Relaxed structures from a DFT study of randomly placed Al atoms on Re sites in Re2Al (I4/mmm); 6.2 per 100 lattice sites, or 9% of the Re sites

They can include metastable forms, forms that only their symmetry keeps from distorting, and reference structures, such as a clean host or a free molecule. Many lattices were held, and may come from another functional. Learned potentials proposed many of the starting structures, and made any amorphous part.

A periodic cell (83 Al and 127 Re atoms), relaxed in PBEsol with the lattice free:
210
Lattice="-0.004 9.0182 -9.4204 14.9886 -0.0006 0.0056 -0.0031 -12.0336 -9.4293" pbc="T T T"
Re 4.497 -4.525 -17.263
Re 13.473 -4.517 -17.253
Re 1.478 -1.519 -17.339
Re 4.477 -1.489 -17.279
Re 10.526 -4.509 -17.24
Re 7.491 -1.514 -17.227
Re 10.525 -1.507 -17.24
Re 13.468 -1.533 -17.242
Al 7.491 -4.488 -17.145
Re 2.973 -3.034 -15.773
Re 0 -3.024 -15.718
Re 5.956 -2.998 -15.717
Re 9.033 -3.003 -15.7
Re 2.995 -0.059 -15.692
Re 14.98 -0.067 -15.66
Re 8.989 -0.015 -15.704
Re 11.995 -3.026 -15.623
Re 5.985 -0.029 -15.644
Re 11.971 -0.05 -15.638
Al 1.509 -4.556 -14.169
Al 4.491 -4.561 -14.171
Al 7.481 -4.567 -14.203
Al 10.432 -4.611 -14.173
Al 13.539 -4.599 -14.175
Al 1.539 -1.606 -14.151
Al 4.447 -1.615 -14.16
Al 7.524 -1.588 -14.154
Al 1.551 1.442 -14.162
Al 4.466 1.485 -14.154
Al 10.428 -1.491 -14.106
Al 13.497 -1.547 -14.09
Al 7.557 1.504 -14.132
Al 10.453 1.466 -14.055
Al 13.403 1.463 -14.118
Re 0.007 2.994 -12.684
Re 8.975 -8.97 -12.562
Re 0.011 -6.032 -12.565
Re 3.011 -6.026 -12.556
Re 8.974 -6.041 -12.568
Re 3.011 -3.078 -12.566
Al 5.988 -0.08 -12.583
Re 2.986 2.931 -12.596
Re 3.017 -8.969 -12.512
Re 5.997 -8.966 -12.548
Re 11.968 -8.967 -12.507
Re 14.98 -8.971 -12.532
Re 11.983 -6.05 -12.528
Re 5.988 -6.037 -12.55
Re 0.039 -3.094 -12.487
Re 5.99 -3.102 -12.528
Re 8.946 -3.088 -12.545
Al 11.977 -3.098 -12.534
Re 2.985 -0.071 -12.492
Re 8.935 -0.085 -12.472
Al 0.032 -0.036 -12.528
Re 5.976 2.941 -12.493
Re 8.931 2.984 -12.492
Re 11.987 3.011 -12.54
Re 11.984 -0.044 -12.444
Re 13.503 -1.566 -11.06
Re 1.489 1.509 -11.055
Re 4.508 1.474 -11.056
Al 10.489 1.502 -11.052
Re 13.527 1.499 -11.081
Re 1.492 4.472 -11.086
Re 4.483 4.484 -11.103
Re 13.507 4.484 -11.07
Al 1.485 -10.475 -11.014
Re 4.526 -10.453 -11.016
Re 7.49 -10.457 -11.007
Re 10.457 -10.458 -11.015
Re 13.499 -10.476 -11.045
Re 1.49 -7.472 -11.007
Re 4.507 -7.485 -10.97
Re 7.498 -7.501 -10.982
Re 10.468 -7.495 -10.985
Re 13.495 -7.487 -10.98
Re 1.526 -4.56 -10.992
Re 7.486 -4.565 -10.996
Re 10.462 -4.551 -11.007
Re 13.512 -4.569 -11.018
Re 4.481 -4.545 -10.985
Re 1.517 -1.588 -11.028
Re 4.503 -1.578 -11.04
Re 7.483 -1.582 -11.019
Re 10.468 -1.586 -11.047
Re 10.486 4.505 -11.047
Re 7.49 4.609 -11.041
Al 7.46 1.459 -10.949
Al -0.005 -0.049 -9.473
Al 0 3.008 -9.469
Al 2.986 2.988 -9.483
Al 12.057 3.017 -9.464
Al 2.991 6.014 -9.515
Al 5.894 5.962 -9.451
Al 12.016 6.043 -9.498
Al 14.973 6.017 -9.472
Al 5.959 -11.955 -9.411
Al 9.06 -11.961 -9.416
Al 6.006 -8.991 -9.396
Al 8.995 -9.011 -9.39
Al 11.999 -9.01 -9.405
Al 14.923 -8.962 -9.375
Al 3.028 -8.94 -9.386
Al 2.999 -6.002 -9.355
Al 5.99 -6.003 -9.367
Al 8.996 -6.003 -9.366
Al 11.994 -5.992 -9.368
Al 2.996 -3.021 -9.389
Al 5.979 -3.043 -9.385
Al 8.982 -3.04 -9.395
Al 12.017 -3.043 -9.44
Al 14.973 -3.028 -9.384
Al 5.909 -0.118 -9.399
Al 9.015 -0.127 -9.396
Al 12.046 -0.077 -9.44
Al 2.982 -0.045 -9.434
Al 5.933 3.061 -9.447
Al 9.001 3.077 -9.44
Al 9.07 6.008 -9.425
Al 3.035 8.981 -9.433
Al 14.921 8.981 -9.422
Al 14.973 -5.996 -9.319
Re 7.499 1.492 -7.97
Re 1.492 1.492 -7.876
Re 4.49 1.49 -7.895
Re 10.502 1.486 -7.949
Re 13.48 1.483 -7.878
Re 1.498 4.506 -7.894
Re 4.456 4.496 -7.884
Re 7.481 4.507 -7.878
Re 10.54 4.496 -7.898
Re 13.488 4.51 -7.866
Re 1.484 7.513 -7.881
Re 1.512 -7.553 -7.799
Re 4.514 -7.53 -7.776
Re 7.482 -7.532 -7.8
Re 10.499 -7.54 -7.799
Re 13.451 -7.542 -7.758
Re 1.513 -4.46 -7.756
Re 4.505 -4.477 -7.757
Re 7.48 -4.492 -7.781
Re 10.494 -4.469 -7.775
Re 1.502 -1.501 -7.8
Re 4.478 -1.528 -7.787
Re 7.479 -1.521 -7.82
Re 10.519 -1.526 -7.827
Re 13.47 -1.505 -7.788
Re 13.46 -4.462 -7.734
Re 0.004 3.006 -6.353
Re 5.99 2.992 -6.363
Re 8.996 2.994 -6.387
Re 9.011 5.966 -6.362
Al 0 -6.043 -6.339
Re 3.005 -6.018 -6.309
Re 6.01 -6.031 -6.256
Re 8.994 -6.032 -6.302
Re 11.945 -6.012 -6.278
Re -0.001 -2.953 -6.257
Re 2.991 0.045 -6.287
Re 6.005 0.039 -6.317
Re 8.996 0.043 -6.338
Re 14.982 0.046 -6.291
Re 2.994 3.001 -6.346
Re 11.985 2.993 -6.323
Re 0.014 5.991 -6.342
Re 2.979 5.994 -6.348
Re 5.972 5.973 -6.344
Re 12 5.983 -6.308
Re 3.02 -2.967 -6.152
Re 5.99 -2.989 -6.162
Re 8.977 -2.988 -6.245
Re 11.976 0.023 -6.23
Re 11.959 -2.958 -6.137
Al 7.499 1.572 -4.752
Al 7.489 4.508 -4.756
Al 10.471 4.504 -4.75
Al 4.505 -4.592 -4.711
Al 7.538 -4.585 -4.714
Al 10.408 -4.564 -4.676
Al 1.513 -4.51 -4.722
Al 13.471 -4.508 -4.704
Al 1.482 -1.394 -4.706
Al 7.545 -1.378 -4.738
Al 10.399 -1.424 -4.722
Al 13.539 -1.435 -4.695
Al 4.498 -1.35 -4.726
Al 1.514 1.567 -4.677
Al 4.495 1.559 -4.72
Al 10.433 1.579 -4.73
Al 13.522 1.588 -4.725
Al 1.509 4.495 -4.74
Al 4.498 4.51 -4.746
Al 13.501 4.499 -4.728
Al 5.996 -2.994 -3.197
Re 0.027 -3.029 -3.119
Al 3.006 -2.968 -3.08
Re 8.953 -2.989 -3.115
Al 11.972 -2.987 -3.081
Re 0.008 0.043 -3.117
Re 3.02 0.068 -3.067
Re 5.995 0.107 -3.127
Re 8.965 0.079 -3.108
Al 11.963 0.082 -3.056
Re 1.5 -1.468 -1.642
Re 10.424 -1.462 -1.62
Re 13.507 -1.472 -1.644
Re 4.591 -1.43 -1.628
Al 7.48 -1.446 -1.623
Al 11.995 0.009 -0.051

A periodic cell (83 Al and 127 Re atoms), relaxed in PBEsol with the lattice free:
210
Lattice="3.0028 -9.0362 9.3743 -13.5328 1.5105 4.6977 -2.9994 -12.0559 -9.3826" pbc="T T T"
Re -5.982 -12.096 -6.294
Re -2.991 -12.062 -6.308
Re -2.991 -9.056 -6.323
Re -9.055 -12.089 -6.245
Al -7.456 -10.522 -4.765
Al -7.474 -13.606 -4.718
Al -4.498 -13.539 -4.703
Al -13.52 -10.581 -4.731
Al -4.493 -10.562 -4.709
Al -1.515 -10.566 -4.713
Al -10.58 -10.523 -4.734
Al -4.517 -7.585 -4.713
Al -1.497 -16.553 -4.644
Re -15.034 -9.059 -3.177
Re -2.996 -6.036 -3.153
Re -5.985 -15.052 -3.108
Re -3.039 -15.002 -3.081
Re -15.029 -12.073 -3.12
Re -12.054 -12.061 -3.094
Al -9.029 -12.067 -3.091
Re -5.957 -12.061 -3.076
Re -3.008 -12.053 -3.099
Re -12.053 -9.068 -3.142
Re -9.038 -9.079 -3.121
Re -5.977 -9.076 -3.111
Re -2.99 -9.071 -3.12
Re -5.989 -6.053 -3.089
Re -1.541 -16.478 -1.615
Re -13.542 -13.568 -1.581
Re -10.566 -13.567 -1.584
Re -7.486 -13.55 -1.583
Re -10.557 -10.553 -1.599
Re -13.552 -10.547 -1.6
Re -7.512 -10.537 -1.639
Re -1.492 -10.54 -1.571
Re -13.551 -7.57 -1.617
Re -10.558 -7.574 -1.634
Al -7.532 -7.554 -1.624
Re -4.451 -7.556 -1.627
Re -1.502 -7.544 -1.61
Re -7.478 -4.562 -1.568
Re -4.459 -4.537 -1.567
Re -1.507 -4.53 -1.619
Re -7.508 -16.524 -1.548
Re -4.522 -16.509 -1.506
Re -4.5 -13.536 -1.47
Re -1.514 -13.502 -1.527
Re -4.474 -10.553 -1.539
Al -6.031 -18.026 0.016
Al -3.003 -18.029 -0.012
Al -12.087 -14.982 0.047
Al -9.006 -14.955 -0.001
Al -6.056 -15.044 0.028
Al -2.975 -15.035 0.043
Al -0.037 -14.959 0.043
Al -15.026 -12.045 0.013
Al -12.031 -12.039 0.015
Al -9.044 -12.035 -0.025
Al -6.071 -11.977 -0.004
Al -2.954 -11.988 0.038
Al -12.028 -9.055 0
Al -9.078 -9.102 -0.001
Al -5.988 -9.075 -0.003
Al -2.975 -9.034 0.019
Al -0.018 -9.029 0.018
Al -15.024 -6.068 -0.014
Al -12.042 -6.068 -0.014
Al -9.13 -6.07 -0.018
Al -5.907 -6.051 -0.023
Al -2.971 -6.031 -0.006
Al -0.013 -6.021 -0.015
Al -9.1 -3.052 -0.032
Al -5.908 -3.05 -0.008
Al -2.973 -3.039 -0.008
Al -0.015 -12.013 0.092
Re -1.465 -19.62 1.488
Re -1.473 -16.61 1.481
Re -7.499 -7.552 1.502
Al -7.497 -4.53 1.526
Re -10.537 -1.512 1.494
Re -7.52 -1.501 1.471
Re -1.48 -1.525 1.54
Al -4.493 -19.632 1.622
Re -7.522 -16.55 1.58
Re -4.507 -16.577 1.647
Al -10.509 -16.519 1.56
Re -7.537 -13.495 1.63
Al -4.53 -13.507 1.648
Re -13.534 -10.522 1.598
Re -10.521 -10.537 1.627
Re -7.541 -10.531 1.582
Re -4.525 -10.499 1.643
Re -1.523 -10.49 1.645
Re -13.534 -7.554 1.572
Re -10.517 -7.55 1.607
Re -4.494 -7.53 1.573
Re -1.506 -7.498 1.597
Re -13.534 -4.534 1.575
Re -10.535 -4.524 1.642
Re -4.467 -4.536 1.632
Re -1.483 -4.523 1.589
Re -4.507 -1.527 1.581
Re -13.503 -16.553 1.716
Re -1.516 -13.552 1.674
Re -13.529 -13.489 1.659
Re -10.507 -13.497 1.675
Re -12.006 -18.139 2.992
Re -9.035 -18.094 3.02
Re -2.951 -18.097 3.043
Re -9.043 -3.006 3.015
Re -6.04 -18.111 3.067
Re -0.003 -15.168 3.062
Re -6.017 -15.066 3.085
Re -2.987 -15.107 3.089
Re -9.007 -15.017 3.099
Re -3.023 -12.005 3.116
Al -0.015 -12.04 3.111
Re -12.043 -9.025 3.146
Re -9.007 -9.036 3.139
Re -6.031 -9.003 3.128
Re 0.002 -8.953 3.11
Al -8.989 -6.094 3.14
Re -6.034 -6.059 3.069
Re -12.069 -6.042 3.086
Re -2.988 -6.025 3.135
Re 0.013 -6.003 3.134
Re -12.045 -3.003 3.086
Re -6.023 -3.014 3.076
Re -2.971 -3.017 3.097
Re 0.004 -3.005 3.113
Re -12.01 -0.064 3.077
Re -9.029 -0.031 3.067
Al -12.033 -14.987 3.166
Re -12.033 -11.966 3.161
Re -9.01 -11.998 3.237
Re -6.043 -11.994 3.157
Re -3.026 -8.981 3.153
Al -13.523 -16.617 4.626
Al -13.48 1.447 4.645
Al -10.472 -16.646 4.66
Al -7.502 -16.603 4.654
Al -4.497 -16.604 4.705
Al -7.445 -13.601 4.702
Al -4.508 -13.576 4.658
Al -1.56 -13.624 4.686
Al -10.529 -13.517 4.72
Al -7.466 -10.471 4.742
Al -1.55 -10.478 4.712
Al -10.591 -7.555 4.732
Al -4.532 -7.498 4.733
Al -1.498 -7.493 4.741
Al -10.559 -4.478 4.676
Al -7.465 -4.462 4.704
Al -4.522 -4.51 4.704
Al -1.475 -4.503 4.714
Al -7.563 -1.552 4.653
Al -13.529 -1.525 4.678
Al -10.52 -1.525 4.671
Al -10.559 -10.465 4.752
Al -4.519 -10.509 4.774
Al -7.443 -7.566 4.808
Al 1.496 -7.473 4.772
Re -12.03 -15.103 6.144
Re -9.041 -15.098 6.245
Re -0.006 -12.094 6.153
Re -9.062 -5.975 6.209
Re -9.039 -3.019 6.247
Re -6.015 -15.088 6.258
Re -12.029 -12.062 6.337
Al -9.018 -12.105 6.298
Re -6.007 -12.091 6.319
Re -2.969 -12.086 6.272
Re -0.012 -9.053 6.268
Re -12.056 -8.982 6.333
Re -9.05 -8.98 6.337
Re -2.982 -9.005 6.334
Re -12.028 -5.969 6.271
Re -6.017 -5.961 6.331
Re -2.982 -5.96 6.308
Re -12.032 -3.008 6.27
Re -6.016 -2.991 6.315
Re -5.993 -9.011 6.383
Re -0.032 -5.977 6.359
Re -7.535 -10.568 7.701
Re 1.52 -10.609 7.717
Al 1.472 -7.579 7.74
Re -10.545 -13.628 7.764
Re -7.518 -13.626 7.806
Al -4.469 -10.598 7.762
Re -1.461 -10.571 7.778
Re -10.546 -10.537 7.759
Re -10.554 -7.451 7.825
Re -4.454 -7.462 7.765
Al -7.568 -7.438 7.792
Re -10.524 -4.485 7.846
Re -1.5 -7.513 7.888
Re -7.55 -4.474 7.859
Al -11.996 -12.121 9.342
Al -9.032 -12.101 9.306
Al -9.072 -9.082 9.337
Al -6.021 -9.054 9.291
Al -2.997 -9.06 9.353
Al 0.032 -9.136 9.355
Al -12.015 -8.998 9.373
Al -9.104 -5.955 9.428
Al -5.975 -5.993 9.372
Re -7.515 -7.604 10.844
Re -10.524 -10.591 10.894
Re -10.499 -7.581 10.949
Re -4.541 -7.562 10.905

A periodic cell (83 Al and 127 Re atoms), relaxed in PBEsol with the lattice free:
210
Lattice="-9.021 3.0007 -9.4423 1.5013 13.5002 4.7225 12.0164 2.9953 -9.4328" pbc="T T T"
Al 3.016 5.991 -18.85
Re -0.024 5.988 -15.767
Re 2.976 5.993 -15.727
Re 2.99 12.011 -15.7
Re 2.969 8.965 -15.65
Al 4.452 4.548 -14.156
Al -1.49 7.506 -14.165
Al 1.489 4.505 -14.126
Al 1.456 7.434 -14.14
Al 4.521 7.441 -14.128
Al 1.439 10.531 -14.142
Al 4.493 10.498 -14.135
Al 1.505 13.509 -14.143
Al 4.459 13.562 -14.126
Al 4.512 16.506 -14.134
Re 3.004 17.989 -12.555
Re -0.051 5.996 -12.526
Re 2.992 5.975 -12.495
Re 6.053 5.994 -12.53
Re -0.034 8.965 -12.531
Al 2.948 8.986 -12.524
Re 6.082 8.978 -12.508
Re 0.001 12.023 -12.528
Al 6.044 12.028 -12.54
Re 2.948 12.052 -12.487
Re 2.986 15.017 -12.532
Re 6.015 15.031 -12.507
Re 6.015 17.999 -12.519
Al -3.018 6.054 -12.389
Re -4.568 4.461 -11.06
Re 7.55 4.497 -11.119
Re 4.522 7.501 -11.085
Re 4.518 10.502 -11.129
Re 7.57 10.49 -11.068
Re -1.524 4.488 -11.016
Re 1.465 4.482 -11.019
Al 4.522 4.506 -10.992
Re -4.608 7.504 -10.961
Re 1.458 7.495 -11.001
Re 7.582 7.495 -11.026
Re -1.521 10.484 -11.043
Re 1.47 10.518 -11.031
Re -1.484 13.537 -11.007
Re 4.487 13.515 -11.031
Re 7.549 13.514 -11.037
Re 1.498 16.499 -10.989
Re 4.509 16.522 -11
Re 1.487 13.533 -10.912
Re 7.524 16.499 -10.943
Re -1.493 7.519 -10.844
Al -3.12 5.932 -9.49
Al 6.065 6.078 -9.456
Al 3.041 9.02 -9.496
Al 6.027 9.011 -9.465
Al -3.118 9.077 -9.47
Al -3.049 11.997 -9.51
Al 6.023 11.977 -9.495
Al 6.033 3.001 -9.392
Al 9.091 3.032 -9.426
Al -6.014 5.937 -9.429
Al 0.036 5.962 -9.436
Al 9.034 5.996 -9.424
Al 2.976 6.076 -9.432
Al 9.026 9.014 -9.422
Al 0.037 9.062 -9.447
Al 3.047 11.92 -9.434
Al -0.045 11.962 -9.432
Al 9.027 11.993 -9.438
Al 5.979 14.933 -9.444
Al 9.074 14.919 -9.449
Al -0.067 15.046 -9.427
Al 3.075 15.046 -9.43
Al 0.017 17.979 -9.426
Re 4.487 4.568 -7.988
Re -4.539 4.481 -7.854
Re -1.542 4.474 -7.881
Re 1.509 4.509 -7.866
Re 7.545 4.531 -7.919
Al -1.576 7.498 -7.944
Re 4.546 7.52 -7.859
Re -4.56 10.524 -7.862
Re 4.551 10.479 -7.853
Re -4.546 13.495 -7.884
Re -1.553 16.517 -7.865
Al 7.513 16.495 -7.925
Re -7.517 4.48 -7.778
Re 10.524 4.501 -7.829
Re -4.575 7.501 -7.776
Re 1.538 7.506 -7.79
Re 7.52 7.515 -7.826
Re 10.499 7.494 -7.769
Re 1.516 10.447 -7.795
Re -1.576 10.506 -7.84
Re 7.501 10.479 -7.842
Re 10.519 10.488 -7.825
Re -1.586 13.512 -7.845
Al 1.552 13.527 -7.815
Re 4.514 13.452 -7.813
Re 7.504 13.464 -7.799
Re 10.519 13.495 -7.803
Re 1.487 16.493 -7.809
Re 4.502 16.477 -7.798
Re 10.55 16.503 -7.808
Al -7.507 7.501 -7.732
Al 6.03 3.03 -6.507
Re -0.014 3.006 -6.384
Re 3.034 3.022 -6.382
Re -2.998 5.975 -6.37
Re 0.007 6.025 -6.413
Re -3.02 9.04 -6.357
Re -0.028 12.008 -6.407
Re -0.045 15.007 -6.359
Re 6.034 14.988 -6.364
Re -5.993 2.983 -6.274
Re -3.017 3.006 -6.324
Re 3.038 5.989 -6.334
Re 6.009 5.981 -6.318
Re 9.004 5.977 -6.288
Al -0.042 8.996 -6.302
Re 3.08 8.987 -6.297
Re 8.994 9.004 -6.279
Re -6.01 12.018 -6.278
Re -3.061 12.022 -6.329
Re 3.027 11.982 -6.311
Re 6.026 11.956 -6.277
Re 9.032 11.96 -6.32
Re 12.02 12.007 -6.292
Re -6.013 15.007 -6.312
Re -3.068 15.008 -6.344
Al 9.026 14.989 -6.271
Re 12.07 14.996 -6.329
Re -6.01 5.975 -6.239
Re 6.016 8.99 -6.212
Re -6.002 9.051 -6.2
Re 3.016 15.003 -6.209
Al -1.46 4.49 -4.767
Al 1.48 4.487 -4.775
Al -1.529 13.518 -4.756
Al 1.418 13.459 -4.8
Al -4.434 1.535 -4.73
Al -4.474 4.496 -4.72
Al 4.45 4.495 -4.732
Al -1.548 7.434 -4.736
Al 1.526 7.443 -4.736
Al 4.493 7.428 -4.695
Al 7.525 7.44 -4.699
Al -4.428 7.461 -4.733
Al -4.467 10.549 -4.72
Al 1.508 10.539 -4.738
Al 4.466 10.531 -4.705
Al 7.569 10.532 -4.702
Al -1.541 10.562 -4.744
Al 7.493 13.44 -4.692
Al -4.525 13.526 -4.707
Al 4.559 13.461 -4.722
Al 10.575 13.461 -4.699
Al -4.531 16.492 -4.712
Al -1.547 16.47 -4.742
Al 1.419 16.505 -4.743
Al 4.501 16.484 -4.736
Re 0.004 5.985 -3.16
Re -0.007 8.99 -3.219
Re -0.027 11.998 -3.187
Re 6.009 14.991 -3.161
Re 9.072 14.953 -3.224
Re -2.94 3.022 -3.138
Re 0.014 3.01 -3.132
Re 2.948 3.002 -3.113
Re 5.985 5.88 -3.051
Re -2.95 5.97 -3.145
Re 2.954 5.952 -3.141
Re -2.954 9.003 -3.135
Re 2.936 8.99 -3.134
Al 6.031 9.021 -3.073
Re -3.004 12.029 -3.145
Re 2.972 12.007 -3.127
Re 6.018 11.985 -3.097
Re 9.049 12.001 -3.119
Re -3.024 14.99 -3.121
Re -0.051 14.982 -3.114
Al 2.976 14.974 -3.118
Re 4.458 7.501 -1.669
Re -1.469 1.505 -1.596
Re 1.485 1.491 -1.576
Re -1.474 4.505 -1.558
Re -1.478 7.5 -1.605
Re 1.465 7.487 -1.598
Re -1.475 10.501 -1.617
Re 1.454 10.494 -1.621
Re 4.466 10.5 -1.638
Re -1.518 13.481 -1.579
Re 1.464 13.472 -1.628
Re 4.509 13.507 -1.63
Re 7.527 13.526 -1.614
Re 1.478 4.508 -1.507
Al 2.986 15.015 -0.075
Al -0.028 2.958 0.025
Al -0.037 6.043 0.024
Al 3.017 6.064 -0.016
Al -0.011 9.008 0.01
Al 2.971 9.005 -0.03
Al 0.007 11.995 -0.001
Al 2.982 11.994 -0.038
Al 5.965 12.013 -0.03
Al 0.024 14.999 -0.015
Al 5.946 14.994 -0.012
Re 4.458 13.497 1.55
Re 1.502 7.523 1.644
Re 1.519 10.494 1.597
Re 1.525 13.51 1.58

A periodic cell (70 Al and 140 Re atoms), relaxed in PBEsol with the lattice free:
210
Lattice="0.0005 8.9179 -9.5734 14.8669 0 -0.0008 0.0005 -11.8864 -9.5694" pbc="T T T"
Re 1.487 -4.455 -17.524
Re 4.461 -4.455 -17.524
Re 7.434 -4.455 -17.524
Re 10.408 -4.455 -17.524
Re 13.381 -4.455 -17.524
Re 1.487 -1.484 -17.524
Re 4.461 -1.483 -17.524
Re 7.434 -1.483 -17.524
Re 10.408 -1.484 -17.524
Re 13.381 -1.484 -17.525
Re 0.001 -2.969 -15.976
Re 2.974 -2.969 -15.976
Re 5.948 -2.969 -15.976
Re 8.921 -2.969 -15.976
Re 11.894 -2.969 -15.976
Re 0.001 0.003 -15.976
Re 2.974 0.003 -15.976
Re 5.947 0.003 -15.976
Re 8.921 0.003 -15.977
Re 11.894 0.003 -15.977
Al 1.488 -4.454 -14.357
Al 4.461 -4.454 -14.357
Al 7.435 -4.454 -14.358
Al 10.408 -4.454 -14.358
Al 13.381 -4.454 -14.358
Al 1.488 -1.482 -14.358
Al 4.461 -1.482 -14.358
Al 7.435 -1.482 -14.358
Al 10.408 -1.482 -14.358
Al 13.381 -1.482 -14.358
Al 1.488 1.489 -14.358
Al 4.461 1.489 -14.358
Al 7.435 1.489 -14.359
Al 10.408 1.489 -14.359
Al 13.381 1.49 -14.359
Re 0 -8.914 -12.737
Re 2.974 -8.914 -12.737
Re 5.947 -8.914 -12.737
Re 8.921 -8.914 -12.737
Re 11.894 -8.914 -12.738
Re 0 -5.942 -12.737
Re 2.974 -5.942 -12.738
Re 5.947 -5.942 -12.738
Re 8.921 -5.942 -12.738
Re 11.894 -5.942 -12.738
Re 0.001 -2.97 -12.738
Re 2.974 -2.97 -12.738
Re 5.947 -2.97 -12.738
Re 8.921 -2.97 -12.738
Re 11.894 -2.97 -12.739
Re 0.001 0.002 -12.739
Re 2.974 0.002 -12.739
Re 5.947 0.002 -12.739
Re 8.921 0.002 -12.739
Re 11.894 0.002 -12.739
Re 0 2.973 -12.739
Re 2.974 2.973 -12.739
Re 5.947 2.973 -12.739
Re 8.921 2.973 -12.74
Re 11.894 2.973 -12.74
Re 1.487 -7.428 -11.189
Re 4.461 -7.428 -11.189
Re 7.434 -7.428 -11.189
Re 10.407 -7.428 -11.189
Re 13.381 -7.428 -11.19
Re 1.487 -4.456 -11.189
Re 4.461 -4.456 -11.19
Re 7.434 -4.456 -11.19
Re 10.407 -4.456 -11.19
Re 13.381 -4.456 -11.19
Re 1.487 -1.484 -11.19
Re 4.461 -1.484 -11.19
Re 7.434 -1.484 -11.19
Re 10.407 -1.484 -11.191
Re 13.381 -1.484 -11.191
Re 1.487 1.488 -11.191
Re 4.461 1.488 -11.191
Re 7.434 1.488 -11.191
Re 10.407 1.488 -11.191
Re 13.381 1.488 -11.191
Re 1.487 4.46 -11.192
Re 4.461 4.46 -11.192
Re 7.434 4.46 -11.192
Re 10.407 4.46 -11.192
Re 13.381 4.46 -11.192
Al 0.001 -8.913 -9.571
Al 2.974 -8.913 -9.571
Al 5.948 -8.913 -9.571
Al 8.921 -8.913 -9.571
Al 11.894 -8.913 -9.571
Al 0.001 -5.941 -9.571
Al 2.974 -5.941 -9.571
Al 5.948 -5.941 -9.571
Al 8.921 -5.941 -9.571
Al 11.894 -5.941 -9.571
Al 0.001 -2.969 -9.571
Al 2.974 -2.969 -9.572
Al 5.948 -2.97 -9.572
Al 8.921 -2.97 -9.572
Al 11.894 -2.969 -9.572
Al 0.001 0.003 -9.572
Al 2.974 0.003 -9.572
Al 5.948 0.003 -9.572
Al 8.921 0.003 -9.572
Al 11.894 0.003 -9.573
Al 0.001 2.975 -9.573
Al 2.974 2.975 -9.573
Al 5.948 2.975 -9.573
Al 8.921 2.975 -9.573
Al 11.894 2.975 -9.573
Al 0.001 5.947 -9.573
Al 2.974 5.947 -9.573
Al 5.948 5.947 -9.573
Al 8.921 5.947 -9.574
Al 11.894 5.947 -9.574
Re 1.487 -7.429 -7.951
Re 4.46 -7.429 -7.951
Re 7.434 -7.429 -7.951
Re 10.407 -7.429 -7.952
Re 13.38 -7.429 -7.952
Re 1.487 -4.457 -7.952
Re 4.46 -4.457 -7.952
Re 7.434 -4.457 -7.952
Re 10.407 -4.457 -7.952
Re 13.38 -4.457 -7.952
Re 1.487 -1.485 -7.953
Re 4.46 -1.486 -7.953
Re 7.434 -1.486 -7.953
Re 10.407 -1.486 -7.953
Re 13.38 -1.485 -7.953
Re 1.487 1.487 -7.953
Re 4.46 1.487 -7.953
Re 7.434 1.487 -7.954
Re 10.407 1.487 -7.954
Re 13.38 1.487 -7.954
Re 1.487 4.459 -7.954
Re 4.46 4.459 -7.954
Re 7.434 4.459 -7.954
Re 10.407 4.459 -7.954
Re 13.38 4.459 -7.955
Re 0 -5.943 -6.403
Re 2.974 -5.943 -6.403
Re 5.947 -5.943 -6.403
Re 8.92 -5.943 -6.404
Re 11.894 -5.943 -6.404
Re 0 -2.971 -6.404
Re 2.974 -2.971 -6.404
Re 5.947 -2.971 -6.404
Re 8.92 -2.971 -6.404
Re 11.894 -2.971 -6.405
Re 0 0.001 -6.405
Re 2.974 0.001 -6.405
Re 5.947 0.001 -6.405
Re 8.92 0.001 -6.405
Re 11.894 0.001 -6.405
Re 0 2.973 -6.405
Re 2.974 2.973 -6.405
Re 5.947 2.973 -6.406
Re 8.92 2.973 -6.406
Re 11.894 2.973 -6.406
Re 0 5.945 -6.406
Re 2.974 5.945 -6.406
Re 5.947 5.945 -6.406
Re 8.92 5.945 -6.406
Re 11.894 5.945 -6.407
Al 1.487 -4.456 -4.785
Al 4.461 -4.456 -4.785
Al 7.434 -4.456 -4.786
Al 10.407 -4.456 -4.786
Al 13.381 -4.456 -4.786
Al 1.487 -1.484 -4.786
Al 4.461 -1.484 -4.786
Al 7.434 -1.484 -4.786
Al 10.407 -1.484 -4.786
Al 13.381 -1.484 -4.787
Al 1.487 1.488 -4.787
Al 4.461 1.488 -4.787
Al 7.434 1.488 -4.787
Al 10.407 1.488 -4.787
Al 13.381 1.488 -4.787
Al 1.487 4.46 -4.787
Al 4.461 4.46 -4.787
Al 7.434 4.46 -4.787
Al 10.407 4.46 -4.788
Al 13.381 4.46 -4.788
Re 0 -2.972 -3.166
Re 2.973 -2.972 -3.167
Re 5.947 -2.972 -3.167
Re 8.92 -2.972 -3.167
Re 11.893 -2.972 -3.167
Re 0 0 -3.167
Re 2.973 0 -3.167
Re 5.947 0 -3.167
Re 8.92 0 -3.167
Re 11.893 0 -3.168
Re 1.487 -1.486 -1.619
Re 4.46 -1.486 -1.619
Re 7.433 -1.486 -1.619
Re 10.407 -1.486 -1.619
Re 13.38 -1.486 -1.619
Re 1.487 1.486 -1.619
Re 4.46 1.486 -1.619
Re 7.433 1.486 -1.619
Re 10.407 1.486 -1.619
Re 13.38 1.486 -1.62
Al 0 0.001 -0.001
Al 2.974 0.001 -0.001
Al 5.947 0.001 -0.001
Al 8.92 0.001 -0.001
Al 11.894 0.001 -0.001
